Relaxed structures from a DFT study of dmpd adsorbed on Ru(10-15)

They can include metastable forms and reference structures, such as a clean host or a free molecule. Learned potentials proposed many of the starting structures, and made any amorphous part.

A slab (C7H11Ru80), relaxed in rev-vdW-DF2 with the first 40 atoms held:
98
Lattice="12.5651 0 0 -1.1695 10.7792 0 0 0 25" pbc="T T F"
Ru 6.883 0.747 6
Ru 6.591 3.442 6
Ru 6.299 6.136 6
Ru 6.006 8.831 6
Ru 0.308 0.034 6.134
Ru 0.016 2.728 6.134
Ru -0.276 5.423 6.134
Ru -0.569 8.118 6.134
Ru 4.544 1.856 6.803
Ru 4.252 4.551 6.803
Ru 3.96 7.246 6.803
Ru 3.667 9.941 6.803
Ru 10.535 1.143 6.937
Ru 10.242 3.838 6.937
Ru 9.95 6.533 6.937
Ru 9.657 9.227 6.937
Ru 2.498 0.271 7.607
Ru 2.205 2.966 7.607
Ru 1.913 5.661 7.607
Ru 1.621 8.355 7.607
Ru 8.196 2.252 7.741
Ru 7.903 4.947 7.741
Ru 7.611 7.642 7.741
Ru 7.318 10.337 7.741
Ru 0.159 1.381 8.411
Ru -0.134 4.075 8.411
Ru -0.426 6.77 8.411
Ru -0.718 9.465 8.411
Ru 6.149 0.667 8.544
Ru 5.857 3.362 8.544
Ru 5.564 6.057 8.544
Ru 5.272 8.752 8.544
Ru 10.385 2.49 9.214
Ru 10.092 5.185 9.214
Ru 9.8 7.88 9.214
Ru 9.508 10.574 9.214
Ru 3.81 1.777 9.348
Ru 3.518 4.471 9.348
Ru 3.225 7.166 9.348
Ru 2.933 9.861 9.348
Ru 8.347 0.909 10.006
Ru 8.06 3.601 10.013
Ru 7.763 6.293 10.005
Ru 7.472 8.99 10.007
Ru 1.762 0.187 10.119
Ru 1.474 2.887 10.12
Ru 1.182 5.579 10.12
Ru 0.884 8.278 10.119
Ru 6.004 2.015 10.793
Ru 5.712 4.711 10.793
Ru 5.419 7.406 10.792
Ru 5.126 10.099 10.791
Ru 11.105 9.385 10.922
Ru 11.966 1.306 10.957
Ru 11.677 3.994 10.96
Ru 11.383 6.682 10.958
Ru 3.924 0.427 11.646
Ru 3.635 3.123 11.643
Ru 3.343 5.814 11.642
Ru 3.047 8.509 11.648
Ru 9.627 2.408 11.732
Ru 9.334 5.103 11.733
Ru 9.041 7.8 11.713
Ru 8.749 10.489 11.713
Ru 1.609 1.542 12.317
Ru 1.29 4.228 12.326
Ru 1.025 6.922 12.318
Ru 0.711 9.619 12.32
Ru 7.547 0.82 12.469
Ru 7.252 3.514 12.473
Ru 6.962 6.209 12.469
Ru 6.667 8.906 12.467
Ru 11.917 2.656 13.127
Ru 11.624 5.352 13.127
Ru 11.303 8.024 13.147
Ru 11.004 10.758 13.147
Ru 5.319 1.941 13.23
Ru 5.029 4.636 13.231
Ru 4.737 7.331 13.229
Ru 4.444 10.026 13.228
H 8.447 8.092 14.867
H 8.229 10.08 14.891
C 12.285 1.071 15.069
C 11.64 6.987 15.072
C 10.612 8.008 15.182
C 11.08 9.387 15.185
C 10.329 10.633 15.182
H 9.68 0.996 15.294
H 11.746 2.012 15.323
H 11.313 5.952 15.326
H 9.081 6.504 15.302
H 0.758 1.076 15.413
H 0.09 7.202 15.417
H -0.422 9.501 15.424
C 9.197 7.582 15.485
C 8.857 10.75 15.492
H 8.965 7.784 16.545
H 8.681 10.522 16.558

A slab (C7H11Ru80), relaxed in rev-vdW-DF2 with the first 40 atoms held:
98
Lattice="12.5651 0 0 -1.1695 10.7792 0 0 0 25" pbc="T T F"
Ru 6.883 0.747 6
Ru 6.591 3.442 6
Ru 6.299 6.136 6
Ru 6.006 8.831 6
Ru 0.308 0.034 6.134
Ru 0.016 2.728 6.134
Ru -0.276 5.423 6.134
Ru -0.569 8.118 6.134
Ru 4.544 1.856 6.803
Ru 4.252 4.551 6.803
Ru 3.96 7.246 6.803
Ru 3.667 9.941 6.803
Ru 10.535 1.143 6.937
Ru 10.242 3.838 6.937
Ru 9.95 6.533 6.937
Ru 9.657 9.227 6.937
Ru 2.498 0.271 7.607
Ru 2.205 2.966 7.607
Ru 1.913 5.661 7.607
Ru 1.621 8.355 7.607
Ru 8.196 2.252 7.741
Ru 7.903 4.947 7.741
Ru 7.611 7.642 7.741
Ru 7.318 10.337 7.741
Ru 0.159 1.381 8.411
Ru -0.134 4.075 8.411
Ru -0.426 6.77 8.411
Ru -0.718 9.465 8.411
Ru 6.149 0.667 8.544
Ru 5.857 3.362 8.544
Ru 5.564 6.057 8.544
Ru 5.272 8.752 8.544
Ru 10.385 2.49 9.214
Ru 10.092 5.185 9.214
Ru 9.8 7.88 9.214
Ru 9.508 10.574 9.214
Ru 3.81 1.777 9.348
Ru 3.518 4.471 9.348
Ru 3.225 7.166 9.348
Ru 2.933 9.861 9.348
Ru 8.348 0.904 10.009
Ru 8.056 3.601 10.007
Ru 7.764 6.295 10.007
Ru 7.471 8.993 10.009
Ru 1.767 0.191 10.128
Ru 1.473 2.884 10.115
Ru 1.183 5.581 10.109
Ru 0.888 8.277 10.114
Ru 6.002 2.015 10.794
Ru 5.713 4.71 10.794
Ru 5.418 7.405 10.792
Ru 5.126 10.101 10.794
Ru 11.69 3.99 10.947
Ru 11.397 6.695 10.946
Ru 11.971 1.304 10.952
Ru 11.095 9.379 10.952
Ru 3.923 0.427 11.648
Ru 3.639 3.116 11.645
Ru 3.351 5.817 11.639
Ru 3.052 8.515 11.646
Ru 9.636 2.409 11.722
Ru 9.355 5.105 11.705
Ru 9.052 7.798 11.721
Ru 8.755 10.493 11.736
Ru 1.572 1.539 12.339
Ru 1.312 4.236 12.314
Ru 1.022 6.922 12.313
Ru 0.695 9.611 12.34
Ru 7.548 0.819 12.47
Ru 7.257 3.516 12.47
Ru 6.965 6.21 12.47
Ru 6.672 8.906 12.47
Ru 11.906 2.669 13.144
Ru 11.659 5.356 13.133
Ru 11.322 8.031 13.145
Ru 10.995 10.736 13.097
Ru 5.327 1.942 13.232
Ru 5.037 4.637 13.229
Ru 4.744 7.332 13.229
Ru 4.446 10.026 13.23
H 9.862 2.834 14.911
H 9.357 7.438 14.907
H 9.827 5.16 15.004
C 10.947 2.79 15.06
C 10.915 5.28 15.11
C 10.406 7.717 15.059
C 11.653 4.035 15.267
C 11.365 6.656 15.267
H 1.196 4.592 15.571
H 0.979 6.573 15.575
H 11.277 1.931 15.657
H 10.54 8.628 15.655
H 0.801 2.909 15.931
H 0.224 8.127 15.936
C 0.422 3.938 15.986
C 0.079 7.04 15.989
H 0.286 4.2 17.05
H 0.003 6.753 17.052

A slab (C7H11Ru80), relaxed in rev-vdW-DF2 with the first 40 atoms held:
98
Lattice="12.5651 0 0 -1.1695 10.7792 0 0 0 25" pbc="T T F"
Ru 6.883 0.747 6
Ru 6.591 3.442 6
Ru 6.299 6.136 6
Ru 6.006 8.831 6
Ru 0.308 0.034 6.134
Ru 0.016 2.728 6.134
Ru -0.276 5.423 6.134
Ru -0.569 8.118 6.134
Ru 4.544 1.856 6.803
Ru 4.252 4.551 6.803
Ru 3.96 7.246 6.803
Ru 3.667 9.941 6.803
Ru 10.535 1.143 6.937
Ru 10.242 3.838 6.937
Ru 9.95 6.533 6.937
Ru 9.657 9.227 6.937
Ru 2.498 0.271 7.607
Ru 2.205 2.966 7.607
Ru 1.913 5.661 7.607
Ru 1.621 8.355 7.607
Ru 8.196 2.252 7.741
Ru 7.903 4.947 7.741
Ru 7.611 7.642 7.741
Ru 7.318 10.337 7.741
Ru 0.159 1.381 8.411
Ru -0.134 4.075 8.411
Ru -0.426 6.77 8.411
Ru -0.718 9.465 8.411
Ru 6.149 0.667 8.544
Ru 5.857 3.362 8.544
Ru 5.564 6.057 8.544
Ru 5.272 8.752 8.544
Ru 10.385 2.49 9.214
Ru 10.092 5.185 9.214
Ru 9.8 7.88 9.214
Ru 9.508 10.574 9.214
Ru 3.81 1.777 9.348
Ru 3.518 4.471 9.348
Ru 3.225 7.166 9.348
Ru 2.933 9.861 9.348
Ru 8.346 0.91 10.006
Ru 8.06 3.6 10.013
Ru 7.764 6.294 10.009
Ru 7.467 8.991 10.006
Ru 1.764 0.191 10.121
Ru 1.476 2.889 10.122
Ru 1.185 5.586 10.115
Ru 0.884 8.282 10.119
Ru 6.004 2.017 10.795
Ru 5.711 4.712 10.794
Ru 5.418 7.407 10.793
Ru 5.125 10.101 10.793
Ru 11.388 6.672 10.941
Ru 11.1 9.385 10.926
Ru 11.966 1.294 10.964
Ru 11.673 3.993 10.958
Ru 3.925 0.428 11.65
Ru 3.641 3.126 11.639
Ru 3.345 5.816 11.645
Ru 3.046 8.513 11.649
Ru 9.63 2.407 11.734
Ru 9.333 5.106 11.732
Ru 9.035 7.795 11.706
Ru 8.741 10.487 11.713
Ru 1.596 1.552 12.32
Ru 1.288 4.243 12.324
Ru 1.016 6.932 12.314
Ru 0.721 9.62 12.317
Ru 7.547 0.822 12.471
Ru 7.256 3.518 12.473
Ru 6.96 6.212 12.473
Ru 6.668 8.906 12.47
Ru 11.938 2.683 13.104
Ru 11.629 5.36 13.134
Ru 11.293 8.039 13.132
Ru 10.993 10.761 13.145
Ru 5.321 1.942 13.231
Ru 5.03 4.637 13.231
Ru 4.737 7.333 13.231
Ru 4.445 10.028 13.231
C 11.094 6.766 14.996
H 9.429 8.678 15.002
H 8.197 10.585 15.038
C 10.432 9.119 15.066
C 0.081 0.683 15.176
H 10.042 6.505 15.161
C 10.364 10.563 15.222
H 10.09 1.405 15.317
C 11.489 8.15 15.258
H 1.104 0.378 15.392
H 11.807 6.01 15.385
H 0.75 9.332 15.447
H -0.126 1.723 15.476
C 10.17 0.337 15.572
H 0.948 7.597 15.725
C 0.265 8.446 15.878
H 9.994 0.224 16.656
H 0.152 8.61 16.964

A slab (C7H11Ru80), relaxed in rev-vdW-DF2 with the first 40 atoms held:
98
Lattice="12.5651 0 0 -1.1695 10.7792 0 0 0 25" pbc="T T F"
Ru 6.883 0.747 6
Ru 6.591 3.442 6
Ru 6.299 6.136 6
Ru 6.006 8.831 6
Ru 0.308 0.034 6.134
Ru 0.016 2.728 6.134
Ru -0.276 5.423 6.134
Ru -0.569 8.118 6.134
Ru 4.544 1.856 6.803
Ru 4.252 4.551 6.803
Ru 3.96 7.246 6.803
Ru 3.667 9.941 6.803
Ru 10.535 1.143 6.937
Ru 10.242 3.838 6.937
Ru 9.95 6.533 6.937
Ru 9.657 9.227 6.937
Ru 2.498 0.271 7.607
Ru 2.205 2.966 7.607
Ru 1.913 5.661 7.607
Ru 1.621 8.355 7.607
Ru 8.196 2.252 7.741
Ru 7.903 4.947 7.741
Ru 7.611 7.642 7.741
Ru 7.318 10.337 7.741
Ru 0.159 1.381 8.411
Ru -0.134 4.075 8.411
Ru -0.426 6.77 8.411
Ru -0.718 9.465 8.411
Ru 6.149 0.667 8.544
Ru 5.857 3.362 8.544
Ru 5.564 6.057 8.544
Ru 5.272 8.752 8.544
Ru 10.385 2.49 9.214
Ru 10.092 5.185 9.214
Ru 9.8 7.88 9.214
Ru 9.508 10.574 9.214
Ru 3.81 1.777 9.348
Ru 3.518 4.471 9.348
Ru 3.225 7.166 9.348
Ru 2.933 9.861 9.348
Ru 8.348 0.903 10.005
Ru 8.055 3.601 10.004
Ru 7.766 6.297 10.01
Ru 7.47 8.988 10.009
Ru 1.765 0.192 10.119
Ru 1.475 2.887 10.114
Ru 1.183 5.584 10.114
Ru 0.891 8.278 10.122
Ru 6.003 2.015 10.794
Ru 5.712 4.711 10.793
Ru 5.419 7.407 10.795
Ru 5.127 10.101 10.795
Ru 11.976 1.289 10.94
Ru 11.689 4.001 10.942
Ru 11.388 6.686 10.948
Ru 11.083 9.377 10.943
Ru 3.924 0.425 11.647
Ru 3.642 3.119 11.645
Ru 3.346 5.819 11.645
Ru 3.05 8.511 11.645
Ru 9.633 2.408 11.7
Ru 9.341 5.1 11.726
Ru 9.051 7.798 11.733
Ru 8.761 10.494 11.726
Ru 1.597 1.533 12.317
Ru 1.335 4.242 12.307
Ru 0.999 6.928 12.323
Ru 0.686 9.624 12.335
Ru 7.547 0.82 12.469
Ru 7.256 3.52 12.468
Ru 6.964 6.209 12.472
Ru 6.672 8.905 12.473
Ru 12.212 0.018 13.15
Ru 11.898 2.658 13.123
Ru 11.3 8.035 13.097
Ru 5.328 1.942 13.23
Ru 5.034 4.638 13.23
Ru 11.639 5.363 13.151
Ru 4.739 7.331 13.232
Ru 4.446 10.025 13.23
H 9.302 3.199 14.897
C 11.606 0.663 15.12
H 9.118 1.451 15.057
C 11.176 2.069 15.139
H 9.988 4.944 15.234
C 10.999 5.353 15.225
C 12.21 3.065 15.257
C -0.418 4.519 15.343
C 9.709 2.314 15.401
H 1.754 4.709 15.371
H 9.65 10.725 15.398
H 0.641 2.669 15.495
H -0.002 0.459 15.633
H 0.886 6.235 15.659
H 11.076 6.355 15.663
C 0.865 5.153 15.845
H 9.546 2.428 16.489
H 0.945 4.982 16.934

A slab (C7H11Ru80), relaxed in rev-vdW-DF2 with the first 40 atoms held:
98
Lattice="12.5651 0 0 -1.1695 10.7792 0 0 0 25" pbc="T T F"
Ru 6.883 0.747 6
Ru 6.591 3.442 6
Ru 6.299 6.136 6
Ru 6.006 8.831 6
Ru 0.308 0.034 6.134
Ru 0.016 2.728 6.134
Ru -0.276 5.423 6.134
Ru -0.569 8.118 6.134
Ru 4.544 1.856 6.803
Ru 4.252 4.551 6.803
Ru 3.96 7.246 6.803
Ru 3.667 9.941 6.803
Ru 10.535 1.143 6.937
Ru 10.242 3.838 6.937
Ru 9.95 6.533 6.937
Ru 9.657 9.227 6.937
Ru 2.498 0.271 7.607
Ru 2.205 2.966 7.607
Ru 1.913 5.661 7.607
Ru 1.621 8.355 7.607
Ru 8.196 2.252 7.741
Ru 7.903 4.947 7.741
Ru 7.611 7.642 7.741
Ru 7.318 10.337 7.741
Ru 0.159 1.381 8.411
Ru -0.134 4.075 8.411
Ru -0.426 6.77 8.411
Ru -0.718 9.465 8.411
Ru 6.149 0.667 8.544
Ru 5.857 3.362 8.544
Ru 5.564 6.057 8.544
Ru 5.272 8.752 8.544
Ru 10.385 2.49 9.214
Ru 10.092 5.185 9.214
Ru 9.8 7.88 9.214
Ru 9.508 10.574 9.214
Ru 3.81 1.777 9.348
Ru 3.518 4.471 9.348
Ru 3.225 7.166 9.348
Ru 2.933 9.861 9.348
Ru 8.348 0.904 10.009
Ru 8.052 3.602 10.006
Ru 7.761 6.3 10.006
Ru 7.475 8.99 10.013
Ru 1.77 0.196 10.115
Ru 1.469 2.892 10.119
Ru 1.179 5.58 10.121
Ru 0.891 8.279 10.122
Ru 6.003 2.017 10.793
Ru 5.709 4.711 10.793
Ru 5.419 7.407 10.795
Ru 5.127 10.102 10.794
Ru 11.973 1.282 10.941
Ru 11.684 3.995 10.926
Ru 11.381 6.684 10.964
Ru 11.088 9.383 10.959
Ru 3.929 0.427 11.645
Ru 3.631 3.123 11.649
Ru 3.34 5.817 11.65
Ru 3.056 8.515 11.639
Ru 9.62 2.406 11.706
Ru 9.325 5.098 11.713
Ru 9.045 7.796 11.733
Ru 8.748 10.495 11.732
Ru 1.601 1.543 12.314
Ru 1.305 4.231 12.317
Ru 1.012 6.942 12.32
Ru 0.703 9.633 12.324
Ru 7.544 0.822 12.473
Ru 7.253 3.516 12.47
Ru 6.962 6.211 12.471
Ru 6.671 8.908 12.473
Ru 11.879 2.65 13.133
Ru 11.575 5.371 13.144
Ru 11.354 8.071 13.105
Ru 11.045 10.75 13.135
Ru 5.322 1.943 13.231
Ru 5.03 4.638 13.231
Ru 4.736 7.332 13.231
Ru 4.446 10.026 13.231
C 11.69 1.384 15.002
H 10.015 3.285 15.001
H 8.77 5.182 15.028
C 11.014 3.733 15.065
H 10.64 1.117 15.169
C 10.936 5.176 15.218
C -0.523 6.085 15.173
C 12.077 2.77 15.258
H 9.481 6.787 15.303
H 12.408 0.632 15.389
H 1.33 3.966 15.444
H 0.502 5.788 15.396
H -0.74 7.124 15.471
C 9.568 5.721 15.562
H 1.54 2.233 15.726
C 0.851 3.077 15.877
H 9.39 5.611 16.647
H 0.738 3.244 16.963
